Relaxed crystal structures

Ni2V2O7 (P21/c), relaxed in r2SCAN:
{"group": "P2_1/c", "cell": {"a": 6.498, "b": 8.25, "c": 9.306, "beta": 99.82}, "sites": [["Ni", "4e", 0.1462, 0.1215, 0.4631], ["Ni", "4e", 0.3024, 0.113, 0.1786], ["V", "4e", 0.1944, 0.0192, 0.812], ["V", "4e", 0.3629, 0.7402, 0.0315], ["O", "4e", 0.029, 0.0852, 0.2485], ["O", "4e", 0.1458, 0.6195, 0.9935], ["O", "4e", 0.1683, 0.1321, 0.9598], ["O", "4e", 0.2562, 0.1429, 0.6792], ["O", "4e", 0.3195, 0.624, 0.6515], ["O", "4e", 0.3982, 0.6306, 0.3755], ["O", "4e", 0.4255, 0.1251, 0.3933]]}
